Relaxed point defects in CuGaS2 (I-42d)

Each is one defect in a periodic cell, named by the atoms that it adds and removes. Nearby atoms may have rearranged, and its site needn't be the most stable one. Unless it was free, the lattice is the bulk crystal's, which may come from another functional.

Ni in place of one Cu atom (Cu11Ga12NiS24, charge +1, atomic moments summing to 1.8 μB), loosely relaxed in r2SCAN:
48
Lattice="2.6591 -7.9773 -5.2579 2.6591 7.9773 -5.2579 7.9773 -2.6591 5.2579" pbc="T T T"
Ni 5.329 0.003 -10.419
Cu 5.304 -2.634 -7.927
Ga 7.994 -0.02 -7.863
S 3.981 -3.954 -6.596
S 6.629 -1.33 -6.575
S 3.992 1.334 -6.578
Ga 5.358 -5.264 -5.31
Cu 2.66 -2.654 -5.261
Cu 7.967 -2.659 -5.272
Cu 2.662 2.654 -5.261
Ga 5.303 0.001 -5.25
Ga 10.624 -0.003 -5.239
Ga 5.319 5.31 -5.242
S 4.044 -6.606 -3.961
S 11.918 -4.012 -3.988
S 9.292 -1.335 -3.95
S 6.642 1.33 -3.954
S 6.645 -3.975 -3.941
S 3.976 -1.328 -3.931
S 3.987 3.983 -3.944
Cu 2.662 -5.327 -2.652
Cu 7.971 -5.31 -2.638
Ga 5.321 -2.647 -2.624
Ga 10.622 -2.637 -2.622
Cu 2.631 -0.027 -2.614
Cu 7.963 -0.005 -2.641
Ga 5.325 2.652 -2.632
Ga 10.601 2.652 -2.638
S 9.347 -9.341 -1.284
S 6.66 -6.643 -1.321
S 3.979 -3.986 -1.326
S 9.316 -3.991 -1.332
S 1.28 -1.306 -1.285
S 6.647 -1.323 -1.314
S 3.989 1.322 -1.326
S 9.303 1.306 -1.327
S 6.644 3.989 -1.317
Cu 5.315 -5.317 -0.012
Ga 7.984 -2.658 -0.022
Cu 5.312 0.002 -0.008
Ga 7.932 2.595 -0.036
S 9.305 -6.635 1.312
S 6.646 -3.977 1.298
S 3.997 -1.33 1.317
S 9.316 -1.343 1.303
S 6.636 1.306 1.336
Cu 5.329 -2.646 2.64
Ga 8.004 -0.011 2.618

Ni in place of one Cu atom (Cu11Ga12NiS24, atomic moments summing to 1 μB), relaxed in r2SCAN:
48
Lattice="2.6591 -7.9773 -5.2579 2.6591 7.9773 -5.2579 7.9773 -2.6591 5.2579" pbc="T T T"
Cu 5.295 -2.633 -7.932
S 3.991 -3.964 -6.59
S 6.634 -1.324 -6.596
S 3.991 1.336 -6.584
Ga 5.327 -5.298 -5.281
Cu 2.661 -2.656 -5.256
Cu 7.97 -2.649 -5.279
Ga 5.309 -0.003 -5.269
Ga 5.336 5.295 -5.256
Ni 2.661 7.966 -5.254
S 3.989 -6.65 -3.999
S 6.647 -3.975 -3.955
S 11.945 -3.969 -4.001
S 9.295 -1.324 -3.956
S 6.639 1.326 -3.954
S 3.984 -1.327 -3.935
S 3.989 3.98 -3.945
Ga 5.313 -7.973 -2.651
Cu 2.672 -5.33 -2.657
Cu 7.971 -5.309 -2.636
Ga 5.323 -2.656 -2.63
Ga 10.634 -2.648 -2.646
Cu 2.638 -0.017 -2.605
Cu 7.965 -0.005 -2.635
Ga 5.32 2.654 -2.632
Ga 10.633 2.66 -2.607
Cu 7.993 5.333 -2.596
S 9.314 -9.307 -1.257
S 6.636 -6.637 -1.331
S 3.996 -4 -1.331
S 9.312 -3.987 -1.329
S 1.326 -1.339 -1.269
S 6.647 -1.331 -1.309
S 3.989 1.329 -1.321
S 9.297 1.312 -1.318
S 6.647 3.978 -1.314
Ga 7.96 -7.954 0.003
Cu 5.322 -5.313 0.009
Ga 7.982 -2.665 -0.004
Cu 5.31 -0.002 0
Cu 10.633 -0.011 0.004
Ga 7.96 2.627 -0.002
S 9.301 -6.633 1.319
S 6.652 -3.984 1.324
S 3.998 -1.341 1.322
S 9.3 -1.336 1.324
S 6.638 1.31 1.331
Ga 7.976 -0.01 2.651

Ni in place of one Cu atom (Cu11Ga12NiS24, charge +2, atomic moments summing to 2.7 μB), loosely relaxed in r2SCAN:
48
Lattice="2.6591 -7.9773 -5.2579 2.6591 7.9773 -5.2579 7.9773 -2.6591 5.2579" pbc="T T T"
Cu 5.302 -2.639 -7.915
Ga 7.968 -0.032 -7.857
S 3.988 -3.957 -6.585
S 6.622 -1.343 -6.554
S 3.999 1.349 -6.568
Ga 5.302 -5.321 -5.283
Cu 7.953 -2.681 -5.258
Cu 7.969 2.659 -5.258
Ga 5.299 0.002 -5.235
Ga 10.561 0.053 -5.214
Ga 5.38 5.257 -5.206
S 3.946 -6.71 -3.979
S 12.015 -3.929 -3.976
S 6.619 -4.006 -3.948
S 3.966 -1.335 -3.924
S 9.282 -1.345 -3.943
S 6.646 1.332 -3.942
S 3.981 3.981 -3.929
Cu 2.669 -5.346 -2.664
Cu 7.973 -5.315 -2.653
Ga 5.319 -2.657 -2.616
Ga 10.639 -2.631 -2.611
Cu 2.635 -0.01 -2.619
Cu 7.969 0 -2.639
Ga 10.626 2.645 -2.633
Ga 5.325 2.656 -2.618
S 9.255 -9.24 -1.291
S 6.627 -6.617 -1.342
S 3.993 -4.017 -1.338
S 9.315 -3.999 -1.339
S 1.381 -1.385 -1.279
S 6.651 -1.318 -1.314
S 3.984 1.324 -1.318
S 9.305 1.32 -1.319
S 6.652 4.002 -1.313
Cu 10.63 -5.317 -0.005
Ga 7.986 -2.663 -0.017
Cu 5.319 0.007 -0.005
Cu 10.635 0 -0.003
Ga 7.989 2.666 -0.017
S 9.315 -6.639 1.313
S 6.657 -3.989 1.307
S 4.013 -1.318 1.329
S 9.311 -1.329 1.307
S 6.666 1.34 1.307
Cu 5.338 -2.655 2.642
Ga 7.999 0.017 2.617
Ni 7.963 -2.657 5.127

Ni in place of one Cu atom (Cu31Ga32NiS64, charge -1), relaxed in r2SCAN:
128
Lattice="0 -10.6364 -10.5157 -10.6364 0 -10.5157 10.6364 0 -10.5157" pbc="T T T"
S -1.334 -9.317 -27.61
S -3.996 -9.303 -24.974
S 1.328 -9.309 -24.974
S -1.33 -6.647 -24.976
Cu -2.664 -10.634 -23.667
Ga -5.334 -7.988 -23.65
Ga 0.001 -7.975 -23.665
S -3.991 -6.647 -22.35
S -6.663 -9.307 -22.34
S -1.332 -9.302 -22.344
S 3.993 -9.304 -22.344
S 1.328 -6.647 -22.344
S -1.331 -3.971 -22.342
Cu 5.331 -10.634 -21.035
Ga -8.016 -8.008 -20.998
Ga -2.666 -7.973 -21.031
Ga 2.665 -7.973 -21.034
Cu -0.003 -5.307 -21.04
Ga -2.625 -2.629 -20.999
S -9.379 -9.359 -19.766
S -1.259 -1.281 -19.767
S -3.992 -9.309 -19.718
S 1.333 -9.305 -19.718
S 6.666 -9.306 -19.72
S -6.65 -6.649 -19.715
S -1.334 -6.645 -19.717
S 3.991 -6.648 -19.712
S -3.991 -3.988 -19.715
S 1.329 -3.979 -19.723
Ga -8.007 -10.603 -18.44
Ga -2.663 -10.635 -18.4
Cu -10.628 -8.003 -18.426
Cu -5.319 -7.976 -18.407
Cu 0 -7.974 -18.408
Cu 5.328 -7.987 -18.414
Ga -7.976 -5.329 -18.404
Ga -2.666 -5.309 -18.404
Ga 2.65 -5.307 -18.416
Cu -0.009 -2.638 -18.426
Ga -2.63 -0.035 -18.442
S -6.648 -9.304 -17.087
S -1.328 -9.309 -17.087
S 3.99 -9.307 -17.084
S -9.314 -6.654 -17.096
S -3.989 -6.645 -17.086
S 1.331 -6.643 -17.087
S 6.648 -6.648 -17.089
S -6.653 -3.991 -17.087
S -1.328 -3.983 -17.096
S 3.988 -3.99 -17.089
S -3.989 -1.332 -17.087
S 1.333 -1.322 -17.095
Ga -5.321 -10.624 -15.775
Cu -7.979 -7.977 -15.783
Cu -2.661 -7.979 -15.779
Cu 2.652 -7.982 -15.774
Cu 7.98 -7.985 -15.784
Ga -10.627 -5.317 -15.775
Ga -5.32 -5.317 -15.774
Ga -0.012 -5.321 -15.775
Ga 5.318 -5.319 -15.775
Cu -2.658 -2.66 -15.781
Cu 2.657 -2.655 -15.784
Ga -5.317 -0.014 -15.774
Ga 0.001 -0.001 -15.791
S -3.984 -9.309 -14.451
S -6.646 -6.65 -14.461
S -1.333 -6.648 -14.461
S 3.988 -6.649 -14.458
S -9.305 -3.989 -14.461
S -3.993 -3.985 -14.459
S 1.327 -3.99 -14.461
S 6.646 -3.987 -14.457
S -1.329 -1.327 -14.458
S 3.993 -1.333 -14.458
S 1.317 -9.302 -14.45
S -6.658 -1.326 -14.45
Cu -7.976 -5.319 -13.153
Cu -2.661 -5.318 -13.154
Cu 2.663 -0.001 -13.151
Cu -2.639 -10.623 -13.133
Ga -5.308 -7.971 -13.145
Ga -0.038 -8.006 -13.108
Cu 2.649 -5.328 -13.146
Cu 7.984 -5.309 -13.145
Ga -5.332 -2.664 -13.145
Ga -0.001 -2.661 -13.149
Ga 5.33 -2.651 -13.135
Ga -10.602 -2.632 -13.111
S -1.279 -9.38 -11.778
S 1.328 -6.665 -11.827
S -3.987 -6.646 -11.83
S -6.649 -3.99 -11.83
S -1.329 -3.989 -11.829
S 3.986 -3.989 -11.834
S -9.362 -1.26 -11.778
S -3.993 -1.332 -11.83
S 1.33 -1.332 -11.828
S 6.657 -1.33 -11.825
Ga -2.627 -8.013 -10.552
Ga -8.008 -2.624 -10.553
Cu -5.317 -5.319 -10.524
Cu 0.001 -5.329 -10.524
Cu 5.315 -5.319 -10.52
Ga -2.665 -2.662 -10.52
Ga 2.661 -2.664 -10.514
Cu -5.332 -0.003 -10.521
Cu -0.001 0 -10.521
S -1.33 -6.657 -9.205
S -3.991 -3.987 -9.197
S 1.329 -3.991 -9.2
S -6.666 -1.328 -9.203
S -1.336 -1.329 -9.202
S 3.987 -1.327 -9.202
Ga -2.651 -5.33 -7.9
Cu -5.328 -2.65 -7.898
Cu -0.003 -2.661 -7.892
Cu 5.316 -2.66 -7.89
Ga 2.661 0.001 -7.884
S -1.333 -3.994 -6.572
S -3.992 -1.328 -6.569
S 1.325 -1.326 -6.572
Cu -2.654 -2.657 -5.26
Cu 2.658 -2.657 -5.263
Ga -0.002 -0.001 -5.24
S -1.323 -1.334 -3.934
Cu 2.629 -0.013 -2.615
Ni 0 -0.003 -0.007
